Tetragonal ScSnSe2I from first principles

The formula and the starting structure were drawn at random, so another structure may well be more stable.

Method
PBE: plane-wave DFT (VASP), gave the structure
PET-OMAD-S: machine-learned potential, relaxed for itself
r2SCAN: meta-GGA DFT (VASP), at the PBE geometry

Computing times, on virtual CPUs of a shared server
Method | k-points | One run
PBE (VASP) | 5×5×5 | 46 s on 1 CPU
r2SCAN (VASP) | 5×5×5 | 2.4 min on 1 CPU
PET-OMAD-S | n/a | under 1 s on 1 CPU
One run is the wall time to compute the 5-atom cell from scratch, at fixed geometry with those k-points, plus any analysis of its bands, orbitals and charges, which differs between methods.

Spin-orbit coupling is left out of the properties listed below, though the crystal holds I. The formation energy's elemental references include the I2 molecule.

Structure
data_ScSnSe2I
_symmetry_space_group_name_H-M 'I-4m2'
_symmetry_Int_Tables_number 119
_cell_length_a 4.491
_cell_length_b 4.491
_cell_length_c 16.948
_cell_angle_alpha 90
_cell_angle_beta 90
_cell_angle_gamma 90
loop_
_atom_site_label
_atom_site_fract_x
_atom_site_fract_y
_atom_site_fract_z
Sc1 0 0 0.5
Se1 0.5 0 0.0779
Sn1 0.5 0 0.25
I1 0 0.5 0.25

Sc has 4 Se at 2.61 Å; Sn has 4 I at 3.18 and 2 Se at 2.92 Å.

Stability
At 0 K, PBE finds no imaginary vibration at the zone centre, though PET-OMAD-S finds it unstable, with imaginary vibration in a supercell of 20 atoms (down to 28i cm⁻¹).

Properties
Property | PBE | PET-OMAD-S | r2SCAN
Band gap (eV) | 0.71 | n/a | 0.87
Formation energy (eV/atom) | −0.900 | −0.880 | n/a
Volume per atom (Å³) | 34.18 | 32.36 | n/a
Bulk modulus (GPa) | 37 | 40 | n/a
Harmonic-mean electron mass (m_e) | 0.223 | n/a | 0.224
Harmonic-mean hole mass (m_e) | 0.32 | n/a | 0.29

In PBE the gap is direct; the valence edge is mainly Sn s, Se p and I p; the conduction edge is mainly Sn p.